Relaxed structures from a DFT study of interstitial Si in B4C (Cm)

They can include metastable forms and reference structures, such as a clean host or a free molecule. Learned potentials proposed many of the starting structures, and made any amorphous part.

A periodic cell (B96C24Si, charge +2), relaxed in r2SCAN:
121
Lattice="-4.8622 0 8.8409 -8.7521 -5.594 -0.0004 8.7521 -5.594 0.0004" pbc="T T T"
B 0.872 -9.744 0.503
B 0.874 -7.038 0.503
B 5.241 -6.956 0.523
B -3.46 -6.942 0.512
B -3.51 -4.232 0.522
B 0.736 -4.165 0.465
B 5.293 -4.247 0.513
B 0.745 -1.427 0.465
B -1.965 -7.5 1.348
B -6.376 -6.373 1.322
B 2.374 -4.815 1.317
B -2.012 -3.698 1.338
B -2.011 -1.898 1.336
B -0.571 -10.255 1.43
B -1.966 -9.285 1.351
B 3.813 -7.491 1.434
B 2.376 -6.55 1.356
B -0.571 -6.526 1.432
B -0.626 -4.723 1.429
B -6.376 -4.639 1.352
B -4.94 -3.694 1.435
Si 2.231 -2.798 1.439
B -0.624 -0.87 1.43
B -4.811 -7.434 1.478
B 3.943 -3.751 1.481
B -3.366 -9.826 2.306
B 0.929 -9.742 2.268
B -3.367 -6.956 2.306
B 0.93 -7.037 2.268
B 5.322 -6.97 2.278
B -7.872 -6.929 2.258
B 0.876 -4.257 2.257
B -3.43 -4.217 2.277
B -2.488 -8.389 2.805
B 1.816 -5.634 2.797
B -6.937 -5.55 2.797
B -2.543 -2.796 2.789
B -8.753 -5.555 2.922
B -0.001 -5.632 2.922
B -4.35 -2.797 2.912
B -4.268 -8.391 2.971
C 1.179 -2.795 3.032
C 1.068 -8.39 3.086
C -3.291 -5.586 3.109
C 5.463 -5.601 3.11
B -0.223 -2.797 3.454
B -0.254 -8.392 3.616
B -4.629 -5.558 3.607
B 4.124 -5.628 3.606
C -1.532 -2.795 4.049
C -1.59 -8.389 4.11
C -5.986 -5.59 4.067
C 2.767 -5.593 4.066
B -6.777 -8.39 4.434
C -5.046 -8.39 4.411
B 1.936 -8.391 4.406
C -9.454 -5.587 4.406
B -2.426 -5.58 4.431
C -0.705 -5.596 4.407
C -5.086 -2.794 4.387
B -2.425 -0.014 4.431
B 2.803 -6.957 4.934
B -5.93 -6.941 4.94
B -5.947 -4.228 4.933
B 2.825 -4.243 4.94
B -1.541 -4.145 4.947
B -1.54 -1.448 4.945
B -1.565 -9.755 4.957
B -1.562 -7.024 4.956
B -4.419 -9.298 5.766
B -7.383 -7.479 5.838
B -4.419 -7.484 5.763
B 1.349 -7.48 5.833
B -8.807 -6.502 5.771
B -0.059 -6.489 5.766
B -8.811 -4.7 5.765
B -3.003 -4.663 5.85
B -0.055 -4.686 5.771
B -7.403 -3.705 5.835
B -4.437 -3.695 5.758
B 1.37 -3.705 5.842
B -4.438 -1.9 5.755
B -3.002 -10.289 5.85
B -3.002 -6.489 5.853
B -3.003 -0.928 5.851
B -1.491 -9.77 6.698
B -5.865 -6.968 6.681
B -1.49 -7.01 6.697
B 2.86 -6.964 6.67
B -5.891 -4.222 6.668
B 2.887 -4.217 6.68
B -1.497 -4.141 6.71
B -1.497 -1.452 6.707
B -4.986 -8.39 7.199
B -9.373 -5.605 7.211
B -0.62 -5.582 7.212
B -5.052 -2.795 7.17
B -6.772 -8.391 7.309
B -11.164 -5.607 7.308
B -2.412 -5.581 7.309
B -6.819 -2.797 7.296
C -1.355 -8.39 7.517
C -5.749 -5.598 7.498
C 3.002 -5.588 7.499
C -1.404 -2.795 7.562
B -2.703 -8.392 7.96
B -7.096 -5.571 7.956
B 1.656 -5.615 7.958
C -4.185 -2.797 8.447
B -2.683 -2.798 8.356
C -4.04 -8.39 8.489
C -8.418 -5.589 8.504
C 0.333 -5.597 8.505
B -9.163 -8.392 8.786
C -7.479 -8.39 8.808
B -0.49 -8.391 8.834
C -11.902 -5.587 8.789
B -4.905 -5.623 8.822
C -3.151 -5.597 8.79
B 3.847 -5.566 8.823
C -7.518 -2.796 8.803

A periodic cell (B96C24Si, charge +4), relaxed in r2SCAN with forces of up to 0.17 eV/Å left:
121
Lattice="-4.8622 0 8.8409 -8.7521 -5.594 -0.0004 8.7521 -5.594 0.0004" pbc="T T T"
B 0.836 -9.723 0.514
B -3.457 -6.952 0.503
B 0.876 -7.023 0.519
B 5.233 -6.957 0.524
B -3.454 -4.232 0.504
B 0.872 -4.163 0.52
B 5.237 -4.227 0.523
B 0.837 -1.462 0.514
B -1.998 -9.288 1.347
B -1.968 -7.493 1.339
B -6.44 -6.501 1.324
B 2.382 -6.495 1.341
B -6.44 -4.69 1.322
B 2.381 -4.694 1.339
B -1.966 -3.691 1.34
B -1.999 -1.896 1.345
B -0.581 -10.273 1.441
B 3.797 -7.476 1.446
B -0.562 -6.498 1.434
B -0.563 -4.687 1.432
B 3.796 -3.708 1.445
B -0.581 -0.909 1.443
B -4.913 -7.473 1.459
B -4.911 -3.708 1.467
B 0.92 -9.743 2.292
B -3.383 -6.992 2.301
B 0.952 -7.012 2.265
B 5.32 -6.953 2.276
B -3.376 -4.19 2.301
B 0.95 -4.174 2.265
B 5.321 -4.228 2.274
B 0.92 -1.441 2.292
Si -4.958 -5.594 2.451
B -2.546 -8.414 2.808
B -7.006 -5.592 2.839
B 1.834 -5.593 2.786
B -2.544 -2.766 2.809
B -4.349 -8.426 2.93
B -8.771 -5.592 2.924
B 0.05 -5.593 2.898
B -4.347 -2.758 2.932
C 1.076 -8.381 3.096
C 5.444 -5.591 3.1
C 1.075 -2.806 3.094
C -3.27 -5.591 3.165
B -0.265 -8.38 3.578
B 4.104 -5.59 3.594
B -0.265 -2.803 3.579
C -1.604 -8.396 4.084
C -5.871 -5.588 4.102
C 2.763 -5.59 4.085
C -1.603 -2.784 4.087
C -5.087 -8.408 4.391
B 1.928 -8.375 4.417
C -9.468 -5.591 4.405
B -2.291 -5.593 4.382
C -0.627 -5.59 4.403
B 6.311 -5.592 4.424
C -5.088 -2.771 4.392
B 1.928 -2.809 4.415
B -4.225 -5.586 4.515
B -1.53 -7.052 4.938
B -5.962 -6.976 4.936
B 2.808 -6.943 4.946
B -5.96 -4.206 4.937
B 2.811 -4.239 4.944
B -1.531 -4.131 4.94
B -1.563 -9.753 4.95
B -1.562 -1.429 4.952
B -4.468 -7.495 5.711
B -4.466 -3.691 5.713
B -4.42 -9.3 5.761
B -8.808 -6.492 5.767
B -3.003 -6.479 5.802
B -0.046 -6.503 5.769
B -8.807 -4.693 5.765
B -3.004 -4.701 5.801
B -0.044 -4.685 5.769
B -4.419 -1.884 5.759
B -3.004 -10.276 5.853
B -7.395 -7.479 5.851
B 1.372 -7.483 5.86
B -7.395 -3.702 5.856
B 1.372 -3.699 5.861
B -3.004 -0.904 5.856
B -1.489 -9.765 6.695
B -5.877 -6.964 6.691
B -1.487 -7.028 6.698
B 2.896 -6.966 6.695
B -5.876 -4.217 6.692
B -1.487 -4.157 6.701
B 2.897 -4.215 6.693
B -1.489 -1.416 6.696
B -4.981 -8.377 7.207
B -9.362 -5.59 7.214
B -0.635 -5.593 7.218
B -4.981 -2.803 7.209
B -6.781 -8.384 7.32
B -11.157 -5.591 7.32
B -2.43 -5.592 7.322
B -6.78 -2.799 7.322
C -1.361 -8.394 7.521
C -5.719 -5.591 7.498
C 3.012 -5.591 7.523
C -1.363 -2.788 7.521
B -2.707 -8.39 7.988
B -7.065 -5.591 7.965
B 1.658 -5.592 7.984
B -2.708 -2.795 7.988
C -4.044 -8.379 8.499
C -8.4 -5.59 8.503
C 0.316 -5.591 8.506
C -4.044 -2.805 8.499
B -9.235 -8.377 8.828
C -7.498 -8.382 8.816
C -11.903 -5.592 8.798
B -4.867 -5.594 8.834
C -3.137 -5.592 8.807
B 3.88 -5.593 8.836
B -9.238 -2.809 8.831
C -7.5 -2.799 8.817

A periodic cell (B96C24Si), relaxed in r2SCAN with forces of up to 0.28 eV/Å left:
121
Lattice="-4.8622 0 8.8409 -8.7521 -5.594 -0.0004 8.7521 -5.594 0.0004" pbc="T T T"
B 0.894 -9.74 0.482
B -3.486 -6.951 0.504
B 0.835 -7.017 0.493
B 5.263 -6.939 0.516
B -3.48 -4.235 0.5
B 0.834 -4.17 0.495
B 5.267 -4.247 0.517
B 0.898 -1.45 0.481
B -1.98 -9.297 1.339
B -2 -7.494 1.332
B -6.327 -6.508 1.29
B 2.359 -6.491 1.316
B -6.328 -4.683 1.288
B 2.359 -4.698 1.316
B -1.997 -3.695 1.332
B -1.981 -1.894 1.332
B -0.538 -10.271 1.381
B -4.926 -7.5 1.397
B 3.807 -7.462 1.417
B -0.599 -6.498 1.41
B -0.599 -4.688 1.409
B -4.925 -3.688 1.4
B 3.809 -3.724 1.42
B -0.536 -0.919 1.382
B 1.003 -9.745 2.206
B 0.919 -7.012 2.243
B 0.918 -4.177 2.245
B 1.005 -1.444 2.207
B -3.444 -6.972 2.254
B 5.333 -6.959 2.268
B -3.438 -4.217 2.252
B 5.333 -4.228 2.269
B -8.588 -5.595 2.704
B -6.858 -5.594 2.71
B -2.568 -8.385 2.778
B 1.801 -5.594 2.761
B -2.566 -2.799 2.775
B -4.36 -8.402 2.881
B 0.004 -5.595 2.882
B -4.36 -2.788 2.88
C 1.047 -8.39 3.076
C -3.34 -5.595 3.086
C 5.482 -5.597 3.102
C 1.047 -2.799 3.076
B 4.127 -5.595 3.527
B -0.302 -8.375 3.563
B -4.674 -5.594 3.602
B -0.301 -2.811 3.564
C 2.787 -5.594 4.017
C -1.645 -8.359 4.081
C -6.025 -5.594 4.092
C -1.644 -2.828 4.08
C -5.093 -8.404 4.366
B 1.936 -8.33 4.395
Si -9.23 -5.592 4.443
B -2.458 -5.594 4.404
C -0.722 -5.593 4.379
B 1.938 -2.861 4.393
C -5.094 -2.782 4.364
B 6.256 -5.597 4.488
B -5.981 -6.993 4.937
B -1.575 -7.012 4.934
B 2.841 -6.913 4.911
B 2.844 -4.276 4.91
B -5.98 -4.197 4.936
B -1.576 -4.175 4.935
B -1.652 -9.659 5.018
B -1.649 -1.527 5.018
B -4.453 -9.302 5.739
B -4.448 -7.508 5.737
B -0.067 -4.714 5.749
B -4.448 -3.683 5.737
B -4.452 -1.889 5.736
B 1.413 -7.353 5.827
B -3.026 -6.502 5.839
B -0.067 -6.478 5.751
B -3.026 -4.684 5.838
B 1.414 -3.835 5.828
B -3.063 -10.259 5.863
B -7.382 -7.727 5.874
B -8.841 -6.956 5.907
B -8.839 -4.237 5.909
B -7.383 -3.462 5.879
B -3.062 -0.931 5.867
C -8.279 -5.596 6.253
B -5.865 -6.99 6.669
B -1.505 -7.002 6.683
B 2.911 -6.93 6.672
B 2.911 -4.259 6.673
B -5.864 -4.198 6.667
B -1.504 -4.186 6.685
B -1.644 -9.692 6.759
B -1.645 -1.493 6.759
B -4.997 -8.403 7.187
B -0.629 -5.594 7.206
B -4.996 -2.785 7.186
B -6.759 -8.453 7.324
B -11.207 -5.594 7.335
B -2.434 -5.595 7.311
B -6.756 -2.735 7.325
B -9.513 -5.588 7.381
B -7.278 -5.597 7.492
C -5.792 -5.594 7.465
C 3.06 -5.594 7.511
C -1.379 -8.327 7.563
C -1.378 -2.861 7.562
B -2.722 -8.336 8.005
B 1.701 -5.593 7.957
B -2.722 -2.85 7.999
C -4.064 -8.382 8.474
C -8.431 -5.593 8.526
C 0.358 -5.592 8.473
C -4.063 -2.805 8.472
C -7.495 -8.407 8.807
B -0.464 -8.371 8.84
B -13.589 -5.596 8.815
C -11.876 -5.593 8.797
B -4.957 -5.595 8.796
C -3.174 -5.592 8.788
C -7.494 -2.778 8.805
B -0.463 -2.818 8.84

A periodic cell (B96C24Si, charge +3, net moment 1 μB), relaxed in r2SCAN with forces of up to 0.24 eV/Å left:
121
Lattice="-4.8622 0 8.8409 -8.7521 -5.594 -0.0004 8.7521 -5.594 0.0004" pbc="T T T"
B -4.381 -2.803 0
B 0.82 -9.727 0.517
B -3.462 -6.957 0.51
B 0.873 -7.023 0.518
B 5.237 -6.95 0.528
B -3.453 -4.227 0.512
B 0.873 -4.163 0.518
B 5.237 -4.233 0.53
B 0.818 -1.455 0.514
B -2.004 -9.294 1.345
B -1.969 -7.496 1.344
B -6.453 -6.509 1.321
B 2.383 -6.494 1.335
B -6.449 -4.679 1.322
B 2.385 -4.695 1.333
B -1.963 -3.683 1.345
B -2.003 -1.886 1.338
B -0.601 -10.278 1.431
B 3.803 -7.47 1.438
B -0.562 -6.497 1.437
B -0.56 -4.683 1.434
B 3.801 -3.713 1.444
B -0.603 -0.9 1.43
B -4.927 -7.477 1.459
B -4.921 -3.708 1.464
B 0.907 -9.744 2.283
B -3.374 -6.989 2.303
B 0.954 -7.01 2.264
B 5.318 -6.955 2.277
B -3.36 -4.189 2.301
B 0.955 -4.172 2.263
B 5.318 -4.225 2.279
B 0.906 -1.44 2.281
Si -4.964 -5.598 2.457
B -2.539 -8.408 2.806
B -7.029 -5.592 2.829
B 1.838 -5.591 2.781
B -2.536 -2.768 2.805
B -4.349 -8.414 2.926
B -8.784 -5.593 2.914
B 0.057 -5.59 2.9
B -4.347 -2.768 2.921
C 1.073 -8.381 3.091
C 5.446 -5.591 3.103
C 1.074 -2.804 3.09
C -3.245 -5.582 3.168
B -0.266 -8.386 3.578
B 4.106 -5.591 3.591
B -0.264 -2.797 3.579
C -1.601 -8.399 4.091
C -5.889 -5.593 4.091
C 2.765 -5.591 4.083
C -1.599 -2.78 4.091
C -5.086 -8.406 4.393
B 1.93 -8.378 4.412
C -9.466 -5.59 4.406
B -2.273 -5.592 4.385
C -0.617 -5.587 4.407
B 6.313 -5.591 4.426
C -5.083 -2.771 4.388
B 1.927 -2.807 4.416
B -4.221 -5.572 4.494
B -1.528 -7.053 4.945
B -5.963 -6.973 4.932
B 2.811 -6.945 4.945
B -5.957 -4.213 4.928
B 2.813 -4.238 4.946
B -1.521 -4.13 4.944
B -1.561 -9.755 4.955
B -1.558 -1.427 4.954
B -4.458 -7.495 5.716
B -4.459 -3.695 5.708
B -4.423 -9.299 5.766
B -7.393 -7.481 5.85
B -8.806 -6.492 5.772
B -3.005 -6.484 5.806
B -0.035 -6.5 5.775
B -8.807 -4.694 5.77
B -2.994 -4.701 5.801
B -0.031 -4.688 5.775
B -7.391 -3.705 5.85
B -4.419 -1.887 5.759
B -3.004 -10.277 5.855
B 1.376 -7.486 5.859
B 1.376 -3.701 5.866
B -3.003 -0.904 5.856
B -1.49 -9.766 6.7
B -5.874 -6.964 6.686
B -1.474 -7.026 6.698
B 2.897 -6.97 6.694
B -5.872 -4.222 6.684
B -1.478 -4.157 6.701
B 2.894 -4.217 6.695
B -1.489 -1.417 6.699
B -4.982 -8.379 7.204
B -9.362 -5.591 7.22
B -0.626 -5.592 7.218
B -4.981 -2.809 7.205
B -6.779 -8.382 7.322
B -11.161 -5.592 7.324
B -2.428 -5.594 7.315
B -6.781 -2.805 7.319
C -1.361 -8.393 7.524
C -5.723 -5.592 7.5
C 3.008 -5.594 7.515
C -1.365 -2.789 7.525
B -2.708 -8.39 7.992
B -7.067 -5.593 7.975
B 1.66 -5.594 7.998
B -2.709 -2.791 7.995
C -4.047 -8.381 8.499
C -8.4 -5.591 8.511
C 0.315 -5.592 8.51
C -4.048 -2.803 8.498
B -9.243 -8.384 8.84
C -7.505 -8.383 8.814
C -11.896 -5.589 8.805
B -4.869 -5.593 8.836
C -3.138 -5.593 8.803
B 3.871 -5.591 8.832
C -7.503 -2.802 8.814

A periodic cell (B252C63Si, charge +2), relaxed in r2SCAN:
316
Lattice="1.4589 0 13.2618 -10.6971 -8.391 -4.4211 10.6971 -8.391 4.4211" pbc="T T T"
B -8.319 -9.163 -3.097
B -8.322 -7.426 -3.067
B -5.37 -7.011 -2.15
B -5.3 -9.753 -2.113
B -4.415 -11.188 -1.619
B -8.882 -8.341 -1.621
B -4.5 -5.591 -1.636
B -6.293 -5.588 -1.519
B -6.194 -11.188 -1.446
C -5.23 -8.383 -1.31
B -2.235 -5.597 -0.875
B -2.172 -11.188 -0.83
B -6.568 -8.348 -0.82
C -7.923 -8.385 -0.353
C -3.509 -11.188 -0.319
C -3.56 -5.595 -0.34
C -2.636 -13.983 -0.023
B -4.361 -8.388 0.011
C -2.636 -8.393 -0.023
B -0.044 -5.629 -0.017
C -2.654 -2.797 -0.043
B 0.87 -15.328 0.507
B -3.492 -12.55 0.533
B 0.878 -12.622 0.521
B -3.492 -9.826 0.533
B 0.878 -9.755 0.521
B -7.864 -9.738 0.522
B -7.874 -7.02 0.523
B -3.501 -6.953 0.527
B 0.87 -7.049 0.507
B -3.513 -4.234 0.517
B 0.737 -4.168 0.464
B 0.739 -1.425 0.464
B -2 -14.871 1.345
B -1.99 -13.08 1.35
B 2.386 -12.087 1.342
B 2.386 -10.288 1.342
B -1.989 -9.296 1.35
B -2 -7.505 1.346
B -6.365 -6.495 1.341
B 2.377 -4.822 1.324
B -2.011 -3.698 1.331
B -2.012 -1.896 1.331
B -0.584 -15.839 1.43
B -0.567 -12.096 1.429
B -6.36 -10.282 1.353
B -0.567 -10.281 1.43
B -4.938 -9.3 1.437
B -4.943 -7.484 1.437
B 2.375 -6.559 1.354
B -0.584 -6.537 1.43
B -0.626 -4.727 1.43
Si 2.24 -2.797 1.442
B -0.625 -0.867 1.43
B 0.928 -15.323 2.274
B -3.428 -12.559 2.28
B 0.948 -12.604 2.27
B 5.324 -12.559 2.268
B -7.804 -9.762 2.27
B -3.428 -9.817 2.28
B 0.948 -9.772 2.27
B 5.324 -9.817 2.267
B 0.928 -7.053 2.274
B -7.803 -7.018 2.271
B -3.429 -6.971 2.276
B 5.327 -6.974 2.271
B 0.882 -4.264 2.256
B -3.431 -4.221 2.271
B 5.398 -4.232 2.308
B 0.882 -1.33 2.256
B -2.555 -13.981 2.795
B 1.825 -11.188 2.79
B -2.555 -8.395 2.795
B 6.197 -8.395 2.786
B 1.815 -5.644 2.8
B -2.544 -2.797 2.778
B 0.025 -11.189 2.9
B -4.35 -8.395 2.91
B 4.403 -8.398 2.902
B -0.003 -5.643 2.916
C 1.182 -2.797 3.032
C 1.069 -13.97 3.105
C -3.304 -11.188 3.106
C 5.45 -11.188 3.094
C -7.676 -8.393 3.095
C 1.069 -8.406 3.105
C -3.299 -5.594 3.093
C 5.467 -5.602 3.111
B 8.462 -8.388 3.546
B -0.218 -2.797 3.458
B -0.271 -13.953 3.592
B -4.646 -11.188 3.589
B 4.107 -11.188 3.571
B -9.016 -8.384 3.581
B -0.272 -8.422 3.592
B -4.642 -5.599 3.577
B 4.128 -5.636 3.601
C -1.531 -2.797 4.04
C -1.611 -13.981 4.084
C -5.989 -11.188 4.081
C 2.771 -11.188 4.08
C -1.612 -8.395 4.084
C 7.138 -8.39 4.081
C -5.98 -5.598 4.08
C 2.774 -5.6 4.069
B 1.949 -13.979 4.419
C 3.682 -13.979 4.393
B -2.432 -11.188 4.424
C -0.698 -11.188 4.393
B 6.315 -11.188 4.417
B -6.807 -8.399 4.423
C -5.075 -8.397 4.399
B 1.949 -8.398 4.42
C 3.682 -8.396 4.393
B 10.653 -8.356 4.404
B -2.434 -5.597 4.413
C -0.701 -5.61 4.397
B 6.336 -5.597 4.432
B 1.988 -2.797 4.433
C 3.718 -2.797 4.415
B -1.559 -12.621 4.947
B 2.822 -12.545 4.945
B -1.559 -9.755 4.947
B 2.822 -9.831 4.944
B 7.184 -9.751 4.938
B -5.933 -6.96 4.942
B -1.561 -7.038 4.944
B 2.822 -6.965 4.945
B 7.196 -7.033 4.948
B -1.537 -4.163 4.924
B 2.834 -4.247 4.944
B -5.938 -9.836 4.955
B -0.045 -15.873 5.762
B 1.378 -14.891 5.85
B 4.331 -13.085 5.764
B -0.043 -12.088 5.76
B -0.044 -10.288 5.76
B -4.432 -9.303 5.773
B 4.331 -9.291 5.764
B -7.378 -7.486 5.848
B -4.426 -7.498 5.764
B 4.331 -7.489 5.763
B -3.003 -6.503 5.848
B -0.045 -6.503 5.762
B -2.994 -4.679 5.837
B -0.041 -4.702 5.752
B 1.378 -3.71 5.833
B 4.338 -3.702 5.774
B 1.377 -1.885 5.833
B -0.04 -0.891 5.752
B 1.378 -13.075 5.851
B -3 -12.096 5.859
B 5.75 -12.096 5.854
B -3.001 -10.281 5.859
B 5.749 -10.28 5.854
B -7.384 -9.309 5.856
B 1.379 -9.302 5.851
B 1.377 -7.486 5.85
B 5.754 -6.501 5.858
B 5.759 -4.685 5.858
B -1.477 -12.611 6.691
B 2.896 -12.562 6.693
B -5.877 -9.836 6.713
B -1.478 -9.765 6.691
B 2.896 -9.813 6.693
B 7.266 -9.765 6.692
B -5.861 -6.972 6.69
B -1.483 -7.015 6.689
B 2.893 -6.967 6.692
B 7.269 -7.014 6.697
B -1.476 -4.17 6.674
B 2.893 -4.222 6.691
B 3.77 -13.987 7.21
B -0.597 -11.188 7.207
B -4.992 -8.401 7.21
B 3.77 -8.389 7.21
B -0.605 -5.595 7.202
B 3.765 -2.797 7.215
B 1.974 -13.986 7.321
B -2.385 -11.189 7.318
B 6.349 -11.188 7.326
B -6.787 -8.396 7.309
B 1.974 -8.391 7.321
B 10.694 -8.343 7.337
B -2.403 -5.589 7.313
B 6.347 -5.591 7.331
B 1.965 -2.797 7.311
C -1.347 -13.985 7.514
C 3.028 -11.188 7.515
C -1.348 -8.391 7.514
C 7.398 -8.391 7.514
C -5.725 -5.595 7.512
C 3.021 -5.591 7.517
C -1.356 -2.797 7.491
C -5.782 -11.187 7.567
B 1.687 -11.188 7.993
B -2.693 -8.373 7.974
B 6.055 -8.386 7.997
B 1.681 -5.6 8.002
C 0.348 -11.188 8.498
C -4.029 -8.388 8.5
C 4.717 -8.387 8.501
C 0.337 -5.597 8.491
B -0.479 -13.984 8.835
C 1.253 -13.986 8.81
B -4.779 -11.188 8.787
C -3.09 -11.188 8.816
B 3.897 -11.188 8.836
C 5.628 -11.188 8.813
C -7.525 -8.38 8.794
B -0.479 -8.392 8.835
C 1.253 -8.39 8.81
B 8.263 -8.389 8.834
C 9.996 -8.374 8.818
B -4.86 -5.59 8.832
C -3.128 -5.592 8.809
B 3.89 -5.586 8.844
C 5.622 -5.587 8.821
B -0.497 -2.797 8.817
C 1.237 -2.797 8.798
B 9.161 -9.823 9.345
B 0.377 -4.234 9.344
B 0.376 -1.361 9.344
B 0.389 -15.42 9.357
B -3.934 -12.637 9.354
B 4.769 -12.626 9.36
B 0.399 -12.549 9.359
B 0.4 -9.827 9.358
B 4.768 -9.75 9.36
B -3.934 -9.739 9.354
B -3.984 -7.026 9.361
B 0.388 -6.956 9.357
B 4.765 -7.025 9.363
B 9.136 -6.948 9.365
B -3.99 -4.155 9.358
B 4.759 -4.149 9.376
B 1.9 -14.888 10.177
B 1.906 -13.088 10.177
B -2.433 -12.09 10.189
B 6.279 -12.087 10.177
B -2.434 -10.286 10.19
B 6.279 -10.289 10.177
B 1.907 -9.287 10.177
B 1.9 -7.487 10.177
B -2.475 -6.494 10.18
B 6.272 -6.486 10.185
B -2.485 -4.694 10.172
B 6.265 -4.681 10.195
B -1.075 -3.707 10.245
B 1.885 -3.696 10.173
B -1.076 -1.888 10.245
B 1.884 -1.898 10.173
B -1.054 -14.89 10.268
B -1.033 -13.078 10.271
B 3.327 -12.098 10.268
B 3.326 -10.279 10.269
B -5.286 -10.234 10.325
B -1.033 -9.298 10.271
B 7.704 -9.307 10.257
B -1.054 -7.487 10.268
B 7.693 -7.483 10.269
B -5.422 -6.487 10.27
B 3.32 -6.5 10.269
B 3.312 -4.676 10.277
B 0.458 -15.402 11.103
B 0.475 -12.562 11.108
B 4.844 -12.61 11.107
B 0.476 -9.813 11.108
B 4.843 -9.765 11.108
B 9.222 -9.815 11.095
B 0.458 -6.974 11.103
B 4.836 -7.013 11.111
B 9.213 -6.97 11.11
B 0.431 -4.222 11.085
B 4.82 -4.148 11.134
B 0.431 -1.371 11.084
B 1.341 -13.986 11.622
B 5.718 -11.188 11.625
B 1.341 -8.39 11.622
B 10.092 -8.39 11.623
B 5.705 -5.584 11.631
B 1.272 -2.797 11.582
B -0.453 -13.982 11.743
B 3.921 -11.188 11.741
B -0.453 -8.395 11.743
B 8.293 -8.397 11.734
B 3.91 -5.59 11.73
B -0.498 -2.797 11.709
C 0.614 -11.188 11.927
C 4.972 -8.39 11.933
C 0.57 -5.597 11.921
B 3.626 -13.97 12.391
B 8.001 -11.188 12.4
B 3.626 -8.406 12.391
B 8.004 -5.612 12.395
B 3.636 -2.797 12.782
C 2.29 -13.979 12.913
C 6.666 -11.188 12.916
C 2.29 -8.397 12.913
C 11.034 -8.388 12.912
C 6.669 -5.597 12.921
C 2.133 -2.797 12.866
C 3.2 -11.188 13.236
C 7.569 -8.392 13.23
C 3.172 -5.605 13.215
B 1.468 -11.188 13.257
B 5.837 -8.395 13.254
B 6.708 -9.83 13.779
B 6.713 -6.959 13.783
B 8.212 -9.291 14.593
B 8.222 -7.491 14.602
B 5.267 -13.071 14.69
B 5.267 -9.306 14.69
B 5.274 -7.499 14.691
B 5.412 -3.751 14.746
C 11.267 -8.388 16.342
